Relaxed structures from a DFT study of P substituting for W at the (211) twin boundary in C11b WSi2

They can include metastable forms and reference structures, such as a clean host or a free molecule. Learned potentials proposed many of the starting structures, and made any amorphous part.

A slab (PSi108W53), relaxed in r2SCAN with the first 27 atoms held:
162
Lattice="9.3358 3.9674 0 -2.8725 7.9348 0 0 0 38.05" pbc="T T F"
Si 0.029 4.459 16.328
Si 7.211 4.459 16.328
Si 2.183 8.426 16.328
W 5.057 3.091 16.752
W 0.03 7.058 16.752
W 7.212 7.058 16.752
Si 2.868 1.698 17.099
Si 5.023 5.665 17.099
Si 7.177 9.633 17.099
W 0.805 2.892 18.322
Si 3.208 4.113 18.301
Si 0.98 5.388 18.327
Si 8.161 5.387 18.327
W 2.959 6.859 18.322
Si -1.819 8.081 18.301
Si 5.363 8.081 18.301
Si 3.134 9.355 18.327
W 5.113 10.826 18.322
Si 2.838 1.694 19.545
Si 4.993 5.662 19.545
Si 7.147 9.629 19.545
W 5.024 3.082 19.888
W -0.003 7.05 19.888
W 7.179 7.05 19.888
Si 0.002 4.45 20.311
Si 7.183 4.449 20.311
Si 2.156 8.417 20.311
Si 1.256 6.214 6.461
Si 8.4 6.308 6.485
Si 3.797 10.287 6.628
W -0.718 4.805 7.073
W 6.464 4.785 7.054
Si 4.283 3.526 7.417
Si 6.442 7.458 7.404
Si -0.704 7.409 7.469
Si 4.338 5.981 7.839
Si 6.517 9.949 7.823
Si 2.189 2.057 7.958
W 2.132 4.659 8.347
W 0.066 0.664 8.358
W 4.33 8.597 8.381
Si 2.124 7.261 8.551
Si 0.014 3.199 8.752
Si 7.22 3.237 8.825
Si 2.134 9.716 9.159
Si 0.013 5.767 9.293
Si 7.193 5.764 9.262
W 5.032 4.354 9.769
W 0.02 8.334 9.778
W 7.181 8.316 9.777
Si 2.887 2.968 10.235
Si -2.147 6.918 10.202
Si 5.033 6.912 10.214
Si 2.867 5.535 10.617
Si 0.732 1.539 10.653
Si 5.031 9.465 10.664
W 0.731 4.106 11.161
W 7.918 4.107 11.163
W 2.9 8.076 11.171
Si 5.759 2.698 11.6
Si 0.754 6.677 11.625
Si 7.921 6.668 11.63
Si -1.421 5.248 12.093
Si 5.756 5.248 12.093
Si 0.748 9.223 12.084
W 3.605 3.855 12.566
W -1.412 7.816 12.555
W 5.773 7.812 12.572
Si 3.614 6.422 13.042
Si 1.465 2.451 13.053
Si 5.774 10.384 13.052
Si 1.45 4.997 13.475
Si 8.632 4.993 13.479
Si 3.6 8.96 13.462
W -0.695 3.58 13.984
W 6.483 3.58 13.98
W 1.452 7.548 13.988
Si 4.333 2.188 14.456
Si -0.692 6.153 14.457
Si 6.488 6.153 14.458
Si 4.302 4.723 14.89
Si -0.723 8.69 14.887
Si 6.455 8.688 14.891
W 2.16 3.326 15.373
W 4.313 7.294 15.371
W 6.469 11.26 15.372
Si 0.051 1.917 15.873
Si 2.204 5.885 15.87
Si 4.358 9.851 15.87
Si 0.024 1.909 20.769
Si 2.178 5.876 20.769
Si 4.332 9.844 20.77
W 2.13 3.316 21.28
W 4.285 7.284 21.282
W 6.438 11.25 21.281
Si 4.271 4.712 21.751
Si -0.756 8.679 21.75
Si 6.426 8.679 21.751
Si 4.303 2.175 22.184
Si -0.724 6.143 22.184
Si 6.457 6.143 22.184
W -0.731 3.571 22.657
W 6.45 3.571 22.658
W 1.424 7.539 22.659
Si 1.417 4.987 23.167
Si 8.598 4.988 23.164
Si 3.571 8.955 23.168
Si 1.432 2.442 23.588
Si 3.587 6.41 23.59
Si 5.74 10.376 23.591
W 3.581 3.841 24.089
W -1.448 7.806 24.084
W 5.735 7.807 24.089
Si -1.45 5.239 24.562
Si 5.731 5.241 24.561
Si 0.702 9.205 24.56
Si 5.732 2.697 25.028
Si 0.705 6.663 25.025
Si 7.888 6.667 25.026
W 0.704 4.098 25.481
W 7.884 4.098 25.477
W 2.859 8.067 25.486
Si 0.706 1.534 25.96
Si 2.862 5.501 25.963
Si 5.015 9.464 25.97
Si 2.862 2.947 26.436
Si -2.165 6.916 26.436
Si 5.018 6.926 26.44
W 5.013 4.356 26.897
W -0.016 8.315 26.885
W 7.171 8.323 26.899
Si -0.018 5.755 27.407
Si 7.168 5.762 27.4
Si 2.125 9.717 27.407
Si 7.167 3.215 27.826
Si -0.013 3.21 27.864
Si 2.128 7.169 27.856
W -0.014 0.645 28.267
W 2.146 4.607 28.274
W 4.272 8.587 28.3
Si 2.14 2.044 28.791
Si 4.292 6.018 28.773
Si 6.44 9.993 28.795
Si 4.313 3.445 29.311
Si -0.708 7.428 29.327
Si 6.473 7.431 29.334
W -0.736 4.879 29.692
W 6.448 4.89 29.664
W 1.418 8.841 29.685
Si -0.726 2.259 30.205
Si 1.429 6.204 30.22
Si 3.622 10.299 30.192
Si 8.56 3.756 30.647
Si 1.382 3.741 30.654
Si 3.515 7.596 30.673
W 1.39 1.105 31.008
W 3.576 5.053 30.999
W 5.693 9.043 31.001
Si 5.568 6.548 31.545
Si 3.41 2.535 31.611
Si -1.665 6.571 31.552
P 2.795 9.282 32.03

A slab (PSi108W53), relaxed in r2SCAN with the first 27 atoms held:
162
Lattice="9.3358 3.9674 0 -2.8725 7.9348 0 0 0 38.05" pbc="T T F"
Si 0.029 4.459 16.328
Si 7.211 4.459 16.328
Si 2.183 8.426 16.328
W 5.057 3.091 16.752
W 0.03 7.058 16.752
W 7.212 7.058 16.752
Si 2.868 1.698 17.099
Si 5.023 5.665 17.099
Si 7.177 9.633 17.099
W 0.805 2.892 18.322
Si 3.208 4.113 18.301
Si 0.98 5.388 18.327
Si 8.161 5.387 18.327
W 2.959 6.859 18.322
Si -1.819 8.081 18.301
Si 5.363 8.081 18.301
Si 3.134 9.355 18.327
W 5.113 10.826 18.322
Si 2.838 1.694 19.545
Si 4.993 5.662 19.545
Si 7.147 9.629 19.545
W 5.024 3.082 19.888
W -0.003 7.05 19.888
W 7.179 7.05 19.888
Si 0.002 4.45 20.311
Si 7.183 4.449 20.311
Si 2.156 8.417 20.311
Si 1.235 6.332 6.495
Si 8.416 6.332 6.495
Si 3.389 10.3 6.495
W -0.725 4.819 7.058
W 6.456 4.819 7.058
W 1.429 8.787 7.058
Si 4.273 3.494 7.414
Si -0.754 7.462 7.414
Si 6.428 7.462 7.414
Si 2.178 2.005 7.846
Si 4.332 5.973 7.846
Si 6.486 9.94 7.846
W 0.004 0.66 8.361
W 2.158 4.627 8.361
W 4.313 8.595 8.361
Si 0.028 3.203 8.73
Si 7.209 3.203 8.73
Si 2.182 7.17 8.73
Si 0.004 5.776 9.274
Si 7.186 5.776 9.274
Si 2.159 9.743 9.274
W 5.041 4.364 9.784
W 0.014 8.332 9.784
W 7.195 8.332 9.784
Si 2.884 2.96 10.198
Si -2.143 6.927 10.198
Si 5.038 6.927 10.198
Si 0.731 1.537 10.645
Si 2.885 5.504 10.645
Si 5.04 9.472 10.645
W 0.737 4.106 11.155
W 7.918 4.106 11.155
W 2.891 8.074 11.155
Si 5.768 2.704 11.622
Si 0.741 6.672 11.621
Si 7.923 6.672 11.621
Si -1.421 5.253 12.089
Si 5.76 5.253 12.089
Si 0.733 9.22 12.089
W 3.608 3.849 12.567
W -1.419 7.816 12.567
W 5.763 7.816 12.567
Si 1.462 2.45 13.047
Si 3.616 6.418 13.047
Si 5.771 10.385 13.047
Si 1.448 4.995 13.471
Si 8.629 4.995 13.47
Si 3.602 8.962 13.471
W -0.699 3.582 13.981
W 6.482 3.582 13.981
W 1.456 7.549 13.981
Si 4.332 2.186 14.457
Si -0.695 6.153 14.457
Si 6.487 6.153 14.457
Si 4.301 4.723 14.888
Si -0.726 8.69 14.888
Si 6.455 8.69 14.888
W 2.158 3.325 15.372
W 4.312 7.293 15.372
W 6.467 11.26 15.372
Si 0.049 1.916 15.87
Si 2.204 5.883 15.87
Si 4.358 9.851 15.869
Si 0.022 1.91 20.77
Si 2.177 5.876 20.767
Si 4.333 9.844 20.765
W 2.129 3.315 21.285
W 4.284 7.284 21.282
W 6.439 11.252 21.283
Si 4.27 4.71 21.747
Si 6.426 8.68 21.75
Si -0.758 8.678 21.752
Si 4.302 2.174 22.181
Si -0.725 6.143 22.184
Si 6.458 6.144 22.181
W -0.733 3.571 22.663
W 6.452 3.571 22.658
W 1.419 7.536 22.659
Si 1.413 4.985 23.167
Si 8.597 4.988 23.168
Si 3.572 8.954 23.159
Si 1.428 2.442 23.592
Si 3.586 6.409 23.583
Si 5.742 10.38 23.589
W 3.581 3.837 24.088
W -1.449 7.808 24.095
W 5.738 7.811 24.09
Si 5.735 5.239 24.546
Si -1.454 5.242 24.567
Si 0.702 9.199 24.557
Si 5.736 2.698 25.012
Si 0.704 6.666 25.026
Si 7.887 6.669 25.028
W 0.698 4.097 25.494
W 7.886 4.104 25.492
W 2.855 8.061 25.465
Si 0.704 1.529 25.979
Si 2.856 5.495 25.955
Si 5.018 9.471 25.96
Si 2.856 2.952 26.422
Si 5.013 6.921 26.418
Si -2.167 6.93 26.457
W 5.013 4.358 26.88
W -0.015 8.316 26.912
W 7.171 8.334 26.922
Si -0.026 5.752 27.414
Si 7.165 5.754 27.396
Si 2.145 9.718 27.359
Si 2.146 7.155 27.831
Si -0.022 3.211 27.878
Si 7.167 3.204 27.854
W -0.011 0.654 28.33
W 2.131 4.592 28.298
W 4.274 8.58 28.254
Si 2.187 2.051 28.782
Si 4.288 6.023 28.784
Si 6.442 10 28.834
Si 4.297 3.475 29.184
Si 6.387 7.449 29.266
Si -0.662 7.427 29.356
W 1.484 8.839 29.626
W 6.444 4.879 29.666
W -0.72 4.867 29.775
Si 1.479 6.292 30.238
Si 8.419 6.275 30.194
Si 3.566 10.211 30.237
Si 8.395 3.658 30.723
Si 1.411 3.918 30.741
Si 3.56 7.683 30.667
P 0.999 1.17 30.776
W 3.605 5.024 30.992
W 5.669 9.042 30.996
Si 4.106 2.632 31.423
Si 5.515 6.563 31.568
Si -1.491 5.395 32.058
